Relaxed structures: GaAs/Zn0.9375Cd0.0625Se on GaAs(110)

Each layer is strained to the substrate's lattice, and an alloy is one quasirandom cell.

A superlattice of the two layers (As32Cd2Ga32Se32Zn30), relaxed in r2SCAN:
128
Lattice="7.9917 0 0 0 11.302 0 0 0 32.0916" pbc="T T T"
As 1.998 4.232 1.005
As 5.994 4.261 0.968
As 1.998 9.926 0.967
Ga 0.021 0.037 1.085
Ga 3.975 0.037 1.085
Ga 0.012 5.624 1.075
Ga 3.984 5.624 1.075
As 5.994 10.012 1.096
As 0.007 1.512 3.022
As 3.988 1.512 3.022
Ga 1.998 2.918 3.042
Ga 5.994 2.916 2.999
As 0 7.147 2.988
As 3.996 7.147 2.988
Ga 1.998 8.565 2.99
Ga 5.994 8.565 3.039
Ga 3.997 0.074 5.004
Ga 7.991 0.074 5.004
As 1.998 4.335 5.024
As 5.994 4.322 5.003
Ga 3.999 5.74 4.998
Ga 7.989 5.74 4.998
As 1.998 9.963 5.001
As 5.994 9.962 5.039
As 0.001 1.495 6.998
As 3.995 1.495 6.998
Ga 1.998 2.909 7.009
Ga 5.994 2.908 7.001
As 3.997 7.147 7.001
As 7.991 7.147 7.001
Ga 1.998 8.558 7.004
Ga 5.994 8.558 7.032
Ga 0.001 0.084 8.998
Ga 3.995 0.084 8.998
As 1.998 4.319 9.007
As 5.994 4.319 9.002
Ga 0.001 5.731 8.997
Ga 3.995 5.731 8.997
As 1.998 9.972 9.003
As 5.994 9.977 9.016
As 0.001 1.493 10.996
As 3.995 1.493 10.996
Ga 1.998 2.906 11.003
Ga 5.994 2.907 11.003
As 0 7.143 10.995
As 3.996 7.143 10.995
Ga 1.998 8.557 11.003
Ga 5.994 8.557 11.004
Ga 0.001 0.091 13
Ga 3.995 0.091 13
As 1.998 4.326 12.997
As 5.994 4.324 13.003
Ga 0 5.739 13
Ga 3.995 5.739 13
As 1.998 9.976 13.003
As 5.994 9.98 12.994
Ga 1.998 2.833 14.925
Ga 5.994 2.833 14.936
Ga 1.998 8.48 14.932
Ga 5.994 8.481 14.912
As 0.001 1.451 15.019
As 3.995 1.451 15.019
As 3.997 7.101 15.017
As 7.99 7.101 15.017
Zn 3.997 5.66 16.949
Zn 7.99 5.66 16.949
Zn 0.001 11.297 16.94
Zn 3.995 11.297 16.94
Se 1.998 4.209 16.993
Se 5.994 4.2 17.011
Se 1.998 9.84 17.014
Se 5.994 9.843 16.975
Se 0.006 1.347 18.99
Se 3.989 1.347 18.99
Zn 1.998 2.744 18.965
Zn 5.994 2.745 19
Se 0 6.98 19.023
Se 3.996 6.98 19.023
Zn 1.998 8.392 19.01
Zn 5.994 8.39 18.953
Se 5.994 9.914 20.854
Se 1.998 4.112 20.981
Se 5.994 4.15 21.006
Zn 0.019 5.537 21
Zn 3.976 5.537 21
Se 1.998 9.813 21.012
Zn 0.026 11.263 20.999
Zn 3.97 11.263 20.999
Se -0.001 1.328 23.029
Se 3.996 1.328 23.029
Zn 1.998 2.741 23.011
Zn 5.994 2.749 23.017
Se 0.101 6.881 23.028
Se 3.895 6.881 23.028
Zn 1.998 8.4 23.016
Cd 5.994 8.415 22.981
Se 1.998 4.123 25.036
Se 5.994 4.154 25.028
Se 1.998 9.805 25.027
Zn 0.018 5.543 25.064
Zn 3.978 5.543 25.064
Se 5.994 9.898 25.12
Zn 0.024 11.253 25.059
Zn 3.972 11.253 25.059
Zn 1.998 2.748 27.037
Zn 5.994 2.752 27.033
Zn 1.998 8.4 27.036
Zn 5.994 8.393 27.031
Se 0.01 1.357 27.053
Se 3.986 1.357 27.053
Se 0.001 6.978 27.051
Se 3.995 6.978 27.051
Se 5.994 9.894 28.942
Se 1.998 4.116 29.046
Se 5.994 4.149 29.042
Zn 0.018 5.532 29.033
Zn 3.978 5.532 29.033
Se 1.998 9.802 29.046
Zn 0.023 11.244 29.045
Zn 3.973 11.244 29.045
Se -0.001 1.36 31.067
Se 3.997 1.36 31.067
Zn 1.998 2.818 31.14
Zn 5.994 2.823 31.117
Se 0.1 6.915 31.058
Se 3.896 6.915 31.058
Zn 1.998 8.477 31.123
Cd 5.994 8.485 31.14
